Relaxed structures from a DFT study of Mo on Ru's site at the coherent twin boundary on (10-12) in Ru (P63/mmc)

They can include metastable forms and reference structures, such as a clean host or a free molecule. Learned potentials proposed many of the starting structures, and made any amorphous part.

A guest at one site (MoRu263), relaxed in r2SCAN:
264
Lattice="8.1128 -6.3332 0 8.1128 6.3332 0 0 0 34.8499" pbc="T T T"
Ru 2.703 -0.397 0.462
Ru 5.409 -0.395 0.461
Ru 8.113 -0.403 0.46
Ru 10.817 -0.395 0.461
Ru 13.523 -0.397 0.462
Ru 8.113 5.928 0.462
Ru 5.396 -4.153 0.985
Ru 10.83 -4.153 0.985
Mo 8.113 -4.145 0.981
Ru 5.413 2.187 0.978
Ru 8.113 2.184 0.978
Ru 10.813 2.187 0.978
Ru 4.055 -2.138 2.021
Ru 6.752 -2.133 2.019
Ru 9.474 -2.133 2.019
Ru 12.17 -2.138 2.021
Ru 6.763 4.192 2.017
Ru 9.463 4.192 2.017
Ru 1.364 0.448 2.564
Ru 14.862 0.448 2.564
Ru 4.056 0.454 2.561
Ru 6.766 0.46 2.561
Ru 9.459 0.46 2.561
Ru 12.17 0.454 2.561
Ru 5.412 -3.861 3.615
Ru 8.113 -3.862 3.628
Ru 10.814 -3.861 3.615
Ru 5.407 2.471 3.618
Ru 8.113 2.474 3.617
Ru 10.818 2.471 3.618
Ru 2.705 -1.278 4.12
Ru 5.409 -1.272 4.12
Ru 8.113 -1.277 4.105
Ru 10.817 -1.272 4.12
Ru 13.521 -1.278 4.12
Ru 8.113 5.063 4.112
Ru 1.352 0.718 5.194
Ru 4.055 0.719 5.192
Ru 6.761 0.718 5.19
Ru 9.465 0.718 5.19
Ru 12.171 0.719 5.192
Ru 14.873 0.718 5.194
Ru 4.054 -3.032 5.722
Ru 6.756 -3.029 5.73
Ru 9.469 -3.029 5.73
Ru 12.171 -3.032 5.722
Ru 6.76 3.297 5.722
Ru 9.466 3.297 5.722
Ru 2.704 -1.04 6.697
Ru 5.408 -1.033 6.692
Ru 8.113 -1.035 6.691
Ru 10.818 -1.033 6.692
Ru 13.522 -1.04 6.697
Ru 8.113 5.297 6.692
Ru 8.113 -4.637 7.336
Ru 2.704 1.692 7.336
Ru 5.408 1.693 7.333
Ru 8.113 1.689 7.329
Ru 10.817 1.693 7.333
Ru 13.522 1.692 7.336
Ru 4.056 -2.748 8.643
Ru 6.761 -2.748 8.644
Ru 9.465 -2.748 8.644
Ru 12.17 -2.748 8.643
Ru 1.351 -0.159 8.643
Ru 4.058 -0.159 8.644
Ru 6.759 -0.159 8.643
Ru 9.467 -0.159 8.643
Ru 12.168 -0.159 8.644
Ru 14.875 -0.159 8.643
Ru 6.761 3.585 8.644
Ru 9.465 3.585 8.644
Ru 8.113 -4.639 9.953
Ru 2.704 1.693 9.953
Ru 5.409 1.694 9.952
Ru 8.113 1.692 9.953
Ru 10.817 1.694 9.952
Ru 13.522 1.693 9.953
Ru 2.704 -1.036 10.593
Ru 5.408 -1.036 10.594
Ru 8.113 -1.035 10.593
Ru 10.817 -1.036 10.594
Ru 13.521 -1.036 10.593
Ru 8.113 5.298 10.594
Ru 4.056 -3.033 11.561
Ru 6.761 -3.033 11.562
Ru 9.465 -3.033 11.562
Ru 12.169 -3.033 11.561
Ru 6.761 3.3 11.561
Ru 9.465 3.3 11.561
Ru 1.352 0.719 12.093
Ru 4.056 0.719 12.093
Ru 6.761 0.719 12.093
Ru 9.465 0.719 12.093
Ru 12.169 0.719 12.093
Ru 14.874 0.719 12.093
Ru 2.704 -1.271 13.171
Ru 5.409 -1.271 13.171
Ru 8.113 -1.271 13.172
Ru 10.817 -1.271 13.171
Ru 13.521 -1.271 13.171
Ru 8.113 5.062 13.172
Ru 5.408 -3.86 13.666
Ru 8.113 -3.86 13.666
Ru 10.817 -3.86 13.666
Ru 5.409 2.473 13.665
Ru 8.113 2.474 13.665
Ru 10.817 2.473 13.665
Ru 1.352 0.455 14.723
Ru 4.056 0.455 14.723
Ru 6.761 0.455 14.723
Ru 9.465 0.455 14.723
Ru 12.169 0.455 14.723
Ru 14.873 0.455 14.723
Ru 4.056 -2.138 15.263
Ru 6.761 -2.138 15.264
Ru 9.465 -2.138 15.264
Ru 12.169 -2.138 15.263
Ru 6.761 4.195 15.263
Ru 9.465 4.195 15.263
Ru 5.408 -4.146 16.3
Ru 8.113 -4.146 16.3
Ru 10.817 -4.146 16.3
Ru 5.409 2.187 16.3
Ru 8.113 2.187 16.3
Ru 10.817 2.187 16.3
Ru 2.704 -0.397 16.819
Ru 5.409 -0.397 16.819
Ru 8.113 -0.397 16.819
Ru 10.817 -0.397 16.819
Ru 13.521 -0.397 16.819
Ru 8.113 5.936 16.819
Ru 4.056 -2.417 17.886
Ru 6.761 -2.417 17.886
Ru 9.465 -2.417 17.886
Ru 12.169 -2.417 17.886
Ru 6.761 3.916 17.886
Ru 9.465 3.916 17.886
Ru 6.761 -5.001 18.405
Ru 9.465 -5.001 18.405
Ru 4.056 1.332 18.405
Ru 6.761 1.332 18.405
Ru 9.465 1.332 18.405
Ru 12.169 1.332 18.405
Ru 2.704 -0.676 19.441
Ru 5.409 -0.676 19.441
Ru 8.113 -0.676 19.441
Ru 10.817 -0.676 19.441
Ru 13.521 -0.676 19.441
Ru 8.113 5.657 19.441
Ru 5.409 -3.269 19.982
Ru 8.113 -3.269 19.982
Ru 10.817 -3.269 19.982
Ru 5.409 3.064 19.982
Ru 8.113 3.064 19.982
Ru 10.817 3.064 19.982
Ru 1.352 1.046 21.039
Ru 4.056 1.046 21.039
Ru 6.761 1.046 21.039
Ru 9.465 1.046 21.039
Ru 12.169 1.046 21.039
Ru 14.874 1.046 21.039
Ru 4.056 -1.543 21.534
Ru 6.761 -1.543 21.534
Ru 9.465 -1.543 21.534
Ru 12.169 -1.543 21.534
Ru 6.761 4.79 21.534
Ru 9.465 4.79 21.534
Ru 5.409 -3.533 22.612
Ru 8.113 -3.533 22.612
Ru 10.817 -3.533 22.612
Ru 5.409 2.8 22.612
Ru 8.113 2.8 22.612
Ru 10.817 2.8 22.612
Ru 8.113 -6.115 23.144
Ru 2.704 0.219 23.143
Ru 5.408 0.218 23.143
Ru 8.113 0.219 23.143
Ru 10.817 0.218 23.143
Ru 13.521 0.219 23.143
Ru 4.056 -1.779 24.112
Ru 6.761 -1.779 24.112
Ru 9.465 -1.779 24.112
Ru 12.169 -1.779 24.112
Ru 6.761 4.554 24.112
Ru 9.465 4.554 24.112
Ru 6.76 -4.508 24.752
Ru 9.465 -4.508 24.752
Ru 4.056 1.825 24.752
Ru 6.761 1.826 24.752
Ru 9.465 1.826 24.752
Ru 12.169 1.825 24.752
Ru 5.409 -2.656 26.062
Ru 8.113 -2.656 26.061
Ru 10.817 -2.656 26.062
Ru 2.704 -0.067 26.062
Ru 5.409 -0.067 26.06
Ru 8.113 -0.066 26.061
Ru 10.817 -0.067 26.06
Ru 13.521 -0.067 26.062
Ru 5.409 3.677 26.062
Ru 8.113 3.677 26.062
Ru 10.817 3.677 26.062
Ru 8.113 6.266 26.061
Ru 6.761 -4.509 27.37
Ru 9.465 -4.509 27.37
Ru 4.057 1.824 27.37
Ru 6.761 1.824 27.37
Ru 9.465 1.824 27.37
Ru 12.169 1.824 27.37
Ru 4.056 -1.781 28.011
Ru 6.761 -1.78 28.012
Ru 9.465 -1.78 28.012
Ru 12.17 -1.781 28.011
Ru 6.761 4.554 28.012
Ru 9.465 4.554 28.012
Ru 8.113 -6.115 28.98
Ru 2.706 0.218 28.979
Ru 5.409 0.217 28.98
Ru 8.113 0.218 28.98
Ru 10.817 0.217 28.98
Ru 13.519 0.218 28.979
Ru 5.409 -3.532 29.51
Ru 8.113 -3.534 29.513
Ru 10.816 -3.532 29.51
Ru 5.408 2.798 29.513
Ru 8.113 2.801 29.514
Ru 10.817 2.798 29.513
Ru 4.056 -1.546 30.587
Ru 6.761 -1.544 30.591
Ru 9.465 -1.544 30.591
Ru 12.17 -1.546 30.587
Ru 6.761 4.789 30.591
Ru 9.465 4.789 30.591
Ru 1.349 1.043 31.078
Ru 4.057 1.041 31.086
Ru 6.759 1.046 31.084
Ru 9.466 1.046 31.084
Ru 12.168 1.041 31.086
Ru 14.877 1.043 31.078
Ru 5.408 -3.271 32.141
Ru 8.113 -3.271 32.148
Ru 10.818 -3.271 32.141
Ru 5.408 3.063 32.145
Ru 8.113 3.064 32.142
Ru 10.818 3.063 32.145
Ru 2.705 -0.684 32.683
Ru 5.404 -0.673 32.68
Ru 8.113 -0.679 32.686
Ru 10.821 -0.673 32.68
Ru 13.52 -0.684 32.683
Ru 8.113 5.663 32.691
Ru 6.754 -5.002 33.716
Ru 9.472 -5.002 33.716
Ru 4.055 1.331 33.721
Ru 6.762 1.329 33.721
Ru 9.463 1.329 33.721
Ru 12.171 1.331 33.721
Ru 4.057 -2.419 34.243
Ru 6.76 -2.408 34.233
Ru 9.466 -2.408 34.233
Ru 12.169 -2.419 34.243
Ru 6.759 3.911 34.237
Ru 9.467 3.911 34.237

A guest at one site (MoRu263), relaxed in r2SCAN:
264
Lattice="8.1128 -6.3332 0 8.1128 6.3332 0 0 0 34.8499" pbc="T T T"
Ru 2.7 -0.399 0.462
Ru 5.395 -0.394 0.455
Mo 8.113 -0.396 0.462
Ru 10.831 -0.394 0.455
Ru 13.526 -0.399 0.462
Ru 8.113 5.936 0.463
Ru 5.408 -4.149 0.98
Ru 8.113 -4.143 0.981
Ru 10.818 -4.149 0.98
Ru 5.41 2.185 0.98
Ru 8.113 2.195 0.978
Ru 10.816 2.185 0.98
Ru 6.759 -2.151 2.028
Ru 9.466 -2.151 2.028
Ru 4.056 -2.139 2.018
Ru 12.169 -2.139 2.018
Ru 6.757 4.197 2.024
Ru 9.468 4.197 2.024
Ru 1.349 0.456 2.561
Ru 4.057 0.454 2.561
Ru 6.751 0.455 2.563
Ru 9.474 0.455 2.563
Ru 12.168 0.454 2.561
Ru 14.876 0.456 2.561
Ru 5.405 -3.864 3.623
Ru 8.113 -3.858 3.618
Ru 10.821 -3.864 3.623
Ru 5.406 2.48 3.62
Ru 8.113 2.465 3.612
Ru 10.82 2.48 3.62
Ru 2.705 -1.27 4.112
Ru 5.407 -1.27 4.115
Ru 8.113 -1.269 4.108
Ru 10.818 -1.27 4.115
Ru 13.521 -1.27 4.112
Ru 8.113 5.06 4.113
Ru 1.353 0.716 5.193
Ru 4.056 0.722 5.191
Ru 6.763 0.717 5.198
Ru 9.463 0.717 5.198
Ru 12.17 0.722 5.191
Ru 14.872 0.716 5.193
Ru 4.056 -3.033 5.728
Ru 6.761 -3.034 5.724
Ru 9.464 -3.034 5.724
Ru 12.17 -3.033 5.728
Ru 6.76 3.299 5.722
Ru 9.466 3.299 5.722
Ru 2.705 -1.036 6.691
Ru 5.408 -1.039 6.694
Ru 8.113 -1.034 6.69
Ru 10.817 -1.039 6.694
Ru 13.521 -1.036 6.691
Ru 8.113 5.294 6.69
Ru 8.113 -4.638 7.333
Ru 2.704 1.695 7.334
Ru 5.407 1.695 7.335
Ru 8.113 1.696 7.333
Ru 10.818 1.695 7.335
Ru 13.522 1.695 7.334
Ru 4.057 -2.748 8.643
Ru 6.761 -2.748 8.644
Ru 9.465 -2.748 8.644
Ru 12.169 -2.748 8.643
Ru 1.35 -0.159 8.641
Ru 4.057 -0.159 8.642
Ru 6.761 -0.159 8.642
Ru 9.465 -0.159 8.642
Ru 12.168 -0.159 8.642
Ru 14.875 -0.159 8.641
Ru 6.76 3.585 8.643
Ru 9.466 3.585 8.643
Ru 8.113 -4.641 9.952
Ru 2.704 1.692 9.953
Ru 5.409 1.693 9.952
Ru 8.113 1.693 9.951
Ru 10.817 1.693 9.952
Ru 13.521 1.692 9.953
Ru 2.704 -1.034 10.591
Ru 5.408 -1.035 10.592
Ru 8.113 -1.035 10.592
Ru 10.817 -1.035 10.592
Ru 13.522 -1.034 10.591
Ru 8.113 5.298 10.592
Ru 4.056 -3.033 11.56
Ru 6.761 -3.033 11.56
Ru 9.465 -3.033 11.56
Ru 12.169 -3.033 11.56
Ru 6.761 3.3 11.561
Ru 9.465 3.3 11.561
Ru 1.352 0.719 12.092
Ru 4.056 0.719 12.092
Ru 6.761 0.719 12.092
Ru 9.465 0.719 12.092
Ru 12.169 0.719 12.092
Ru 14.874 0.719 12.092
Ru 2.704 -1.271 13.17
Ru 5.409 -1.271 13.17
Ru 8.113 -1.271 13.171
Ru 10.817 -1.271 13.17
Ru 13.521 -1.271 13.17
Ru 8.113 5.062 13.17
Ru 5.409 -3.86 13.665
Ru 8.113 -3.86 13.665
Ru 10.817 -3.86 13.665
Ru 5.409 2.473 13.665
Ru 8.113 2.473 13.665
Ru 10.817 2.473 13.665
Ru 1.352 0.455 14.722
Ru 4.056 0.455 14.722
Ru 6.761 0.455 14.722
Ru 9.465 0.455 14.722
Ru 12.169 0.455 14.722
Ru 14.873 0.455 14.722
Ru 4.056 -2.138 15.263
Ru 6.761 -2.138 15.263
Ru 9.465 -2.138 15.263
Ru 12.169 -2.138 15.263
Ru 6.761 4.195 15.263
Ru 9.465 4.195 15.263
Ru 5.409 -4.146 16.3
Ru 8.113 -4.147 16.3
Ru 10.817 -4.146 16.3
Ru 5.409 2.187 16.3
Ru 8.113 2.187 16.3
Ru 10.817 2.187 16.3
Ru 2.704 -0.397 16.819
Ru 5.409 -0.397 16.819
Ru 8.113 -0.397 16.819
Ru 10.817 -0.397 16.819
Ru 13.521 -0.397 16.819
Ru 8.113 5.936 16.819
Ru 4.056 -2.417 17.885
Ru 6.761 -2.417 17.885
Ru 9.465 -2.417 17.885
Ru 12.169 -2.417 17.885
Ru 6.761 3.916 17.885
Ru 9.465 3.916 17.885
Ru 6.761 -5.001 18.405
Ru 9.465 -5.001 18.405
Ru 4.056 1.332 18.404
Ru 6.761 1.332 18.404
Ru 9.465 1.332 18.404
Ru 12.169 1.332 18.404
Ru 2.704 -0.676 19.442
Ru 5.409 -0.677 19.441
Ru 8.113 -0.676 19.441
Ru 10.817 -0.677 19.441
Ru 13.521 -0.676 19.442
Ru 8.113 5.657 19.441
Ru 5.409 -3.27 19.982
Ru 8.113 -3.269 19.982
Ru 10.817 -3.27 19.982
Ru 5.409 3.064 19.982
Ru 8.113 3.064 19.982
Ru 10.817 3.064 19.982
Ru 1.352 1.045 21.04
Ru 4.056 1.045 21.039
Ru 6.761 1.045 21.039
Ru 9.465 1.045 21.039
Ru 12.169 1.045 21.039
Ru 14.874 1.045 21.04
Ru 4.056 -1.544 21.534
Ru 6.761 -1.544 21.534
Ru 9.465 -1.544 21.534
Ru 12.169 -1.544 21.534
Ru 6.761 4.789 21.534
Ru 9.465 4.789 21.534
Ru 5.409 -3.534 22.612
Ru 8.113 -3.534 22.612
Ru 10.817 -3.534 22.612
Ru 5.408 2.799 22.612
Ru 8.113 2.799 22.612
Ru 10.817 2.799 22.612
Ru 8.113 -6.115 23.144
Ru 2.704 0.218 23.144
Ru 5.408 0.218 23.144
Ru 8.113 0.218 23.143
Ru 10.817 0.218 23.144
Ru 13.521 0.218 23.144
Ru 4.056 -1.78 24.112
Ru 6.761 -1.779 24.112
Ru 9.465 -1.779 24.112
Ru 12.169 -1.78 24.112
Ru 6.761 4.554 24.112
Ru 9.465 4.554 24.112
Ru 6.76 -4.508 24.753
Ru 9.466 -4.508 24.753
Ru 4.056 1.825 24.753
Ru 6.76 1.825 24.753
Ru 9.465 1.825 24.753
Ru 12.169 1.825 24.753
Ru 5.409 -2.656 26.062
Ru 8.113 -2.657 26.062
Ru 10.817 -2.656 26.062
Ru 2.704 -0.067 26.062
Ru 5.409 -0.067 26.061
Ru 8.113 -0.068 26.062
Ru 10.817 -0.067 26.061
Ru 13.522 -0.067 26.062
Ru 5.409 3.677 26.062
Ru 8.113 3.676 26.062
Ru 10.817 3.677 26.062
Ru 8.113 6.265 26.06
Ru 6.76 -4.51 27.371
Ru 9.466 -4.51 27.371
Ru 4.057 1.824 27.371
Ru 6.761 1.823 27.371
Ru 9.465 1.823 27.371
Ru 12.169 1.824 27.371
Ru 4.056 -1.78 28.013
Ru 6.761 -1.779 28.011
Ru 9.465 -1.779 28.011
Ru 12.17 -1.78 28.013
Ru 6.762 4.556 28.012
Ru 9.464 4.556 28.012
Ru 8.113 -6.111 28.985
Ru 2.704 0.219 28.981
Ru 5.408 0.219 28.978
Ru 8.113 0.217 28.98
Ru 10.817 0.219 28.978
Ru 13.521 0.219 28.981
Ru 5.409 -3.535 29.512
Ru 8.113 -3.534 29.513
Ru 10.817 -3.535 29.512
Ru 5.409 2.801 29.509
Ru 8.113 2.799 29.514
Ru 10.817 2.801 29.509
Ru 4.055 -1.547 30.593
Ru 6.755 -1.549 30.588
Ru 9.471 -1.549 30.588
Ru 12.171 -1.547 30.593
Ru 6.76 4.79 30.591
Ru 9.466 4.79 30.591
Ru 1.351 1.046 31.087
Ru 4.058 1.042 31.085
Ru 6.76 1.044 31.083
Ru 9.466 1.044 31.083
Ru 12.168 1.042 31.085
Ru 14.875 1.046 31.087
Ru 5.407 -3.27 32.136
Ru 10.818 -3.27 32.136
Ru 5.407 3.068 32.139
Ru 8.113 3.062 32.145
Ru 10.818 3.068 32.139
Ru 8.113 -3.262 32.151
Ru 2.705 -0.676 32.685
Ru 5.411 -0.678 32.687
Ru 8.113 -0.673 32.674
Ru 10.814 -0.678 32.687
Ru 13.521 -0.676 32.685
Ru 8.113 5.654 32.685
Ru 6.766 -5.009 33.722
Ru 9.46 -5.009 33.722
Ru 4.057 1.329 33.723
Ru 6.748 1.336 33.718
Ru 9.477 1.336 33.718
Ru 12.169 1.329 33.723
Ru 4.055 -2.42 34.24
Ru 6.754 -2.425 34.242
Ru 9.471 -2.425 34.242
Ru 12.17 -2.42 34.24
Ru 6.762 3.916 34.244
Ru 9.463 3.916 34.244
